Relaxed structures from a DFT study of one H2 molecule on free-standing pristine monolayer 1H-TaS2

They can include metastable forms, forms that only their symmetry keeps from distorting, and reference structures, such as a clean host or a free molecule. Many lattices were held, and may come from another functional. Learned potentials proposed many of the starting structures, and made any amorphous part.

A sheet (32 S and 16 Ta atoms), relaxed in rev-vdW-DF2:
48
Lattice="13.2938 0 0 -6.6469 11.5128 0 0 0 17" pbc="T T F"
S 1.657 0.96 6.932
S 4.983 0.962 6.945
S 8.311 0.958 6.928
S 11.631 0.96 6.935
S -0.002 3.837 6.931
S 3.323 3.839 6.936
S 6.643 3.839 6.938
S 9.973 3.835 6.93
S -1.66 6.711 6.932
S 1.663 6.715 6.942
S 4.983 6.715 6.935
S 8.306 6.716 6.946
S -3.328 9.597 6.937
S 0.005 9.595 6.932
S 3.322 9.597 6.929
S 6.645 9.598 6.932
Ta -0.002 1.919 8.5
Ta 3.311 1.918 8.5
Ta 6.667 1.913 8.5
Ta 9.968 1.917 8.5
Ta -1.661 4.792 8.5
Ta 1.652 4.789 8.5
Ta 4.984 4.799 8.5
Ta 8.322 4.782 8.5
Ta -3.305 7.675 8.5
Ta -0.006 7.681 8.5
Ta 3.327 7.69 8.5
Ta 6.64 7.686 8.5
Ta -1.651 10.538 8.5
Ta -4.989 10.555 8.5
Ta 1.668 10.556 8.5
Ta 4.982 10.552 8.5
S 1.657 0.96 10.068
S 4.984 0.962 10.055
S 8.311 0.958 10.072
S 11.631 0.96 10.065
S -0.002 3.837 10.069
S 3.323 3.839 10.064
S 6.643 3.839 10.062
S 9.973 3.835 10.07
S -1.66 6.711 10.068
S 1.664 6.715 10.058
S 4.983 6.715 10.065
S 8.306 6.716 10.054
S -3.328 9.597 10.063
S 0.006 9.595 10.069
S 3.322 9.597 10.071
S 6.644 9.598 10.068

A sheet (2 H, 32 S and 16 Ta atoms), relaxed in rev-vdW-DF2:
50
Lattice="13.2938 0 0 -6.6469 11.5128 0 0 0 17" pbc="T T F"
S 1.658 0.962 5.344
S 8.311 0.959 5.338
S 11.632 0.962 5.344
S -0.001 3.84 5.341
S 3.321 3.842 5.346
S 6.644 3.841 5.347
S 9.973 3.839 5.338
S -1.66 6.715 5.34
S 1.662 6.718 5.348
S 4.982 6.719 5.345
S -3.326 9.597 5.349
S 0.004 9.596 5.341
S 3.323 9.597 5.342
S 6.645 9.599 5.345
S 4.984 0.962 5.352
S 8.308 6.718 5.352
Ta -0.002 1.924 6.911
Ta 3.319 1.92 6.91
Ta 6.664 1.916 6.91
Ta 9.968 1.922 6.907
Ta -1.661 4.797 6.909
Ta 1.656 4.796 6.911
Ta 4.985 4.799 6.911
Ta 8.322 4.787 6.91
Ta -3.308 7.672 6.911
Ta -0.004 7.68 6.91
Ta 3.323 7.684 6.911
Ta 6.644 7.681 6.909
Ta -1.651 10.545 6.911
Ta -4.985 10.557 6.912
Ta 1.665 10.557 6.909
Ta 4.981 10.556 6.912
S 1.659 0.964 8.477
S 4.985 0.963 8.47
S 8.313 0.96 8.479
S 11.629 0.964 8.474
S -0.003 3.841 8.479
S 3.322 3.842 8.476
S 6.645 3.841 8.473
S 9.974 3.838 8.479
S -1.659 6.714 8.479
S 1.662 6.718 8.474
S 4.982 6.719 8.476
S 8.307 6.717 8.469
S -3.326 9.597 8.474
S 0.005 9.595 8.479
S 3.322 9.598 8.48
S 6.644 9.597 8.475
H 13.015 0.297 11.358
H 6.741 11.231 11.662

A sheet (2 H, 32 S and 16 Ta atoms), relaxed in rev-vdW-DF2:
50
Lattice="13.2938 0 0 -6.6469 11.5128 0 0 0 17" pbc="T T F"
S 11.665 0.94 6.876
S 1.652 0.964 6.943
S 4.977 0.957 6.93
S 8.279 0.98 6.933
S 3.32 3.839 6.939
S 6.638 3.843 6.932
S 0.039 3.853 6.898
S 9.938 3.853 6.934
S 1.672 6.71 6.914
S 4.983 6.718 6.939
S 8.307 6.723 6.93
S -3.321 9.593 6.933
S 3.33 9.552 6.898
S 6.637 9.6 6.943
S -1.667 6.717 6.953
S -0.004 9.597 6.953
Ta -0.016 1.94 8.5
Ta 3.33 1.918 8.5
Ta 6.62 1.939 8.5
Ta 10.014 1.894 8.5
H -1.657 2.875 8.5
Ta -1.62 4.769 8.5
Ta 1.653 4.815 8.5
Ta 4.981 4.799 8.5
Ta 8.278 4.81 8.5
Ta 0.051 7.645 8.5
Ta -3.339 7.678 8.5
Ta 3.304 7.673 8.5
Ta 6.65 7.67 8.5
Ta 1.706 10.532 8.5
Ta -4.984 10.552 8.5
Ta -1.671 10.565 8.5
Ta 4.959 10.556 8.5
H 3.328 11.51 8.5
S -1.667 6.717 10.047
S -0.004 9.597 10.047
S 11.665 0.94 10.124
S 1.652 0.964 10.057
S 4.977 0.957 10.069
S 8.279 0.98 10.066
S 3.32 3.839 10.06
S 6.638 3.843 10.068
S 0.039 3.853 10.102
S 9.938 3.853 10.066
S 1.672 6.71 10.085
S 4.983 6.718 10.06
S 8.307 6.723 10.07
S -3.321 9.592 10.066
S 3.33 9.552 10.101
S 6.638 9.6 10.057
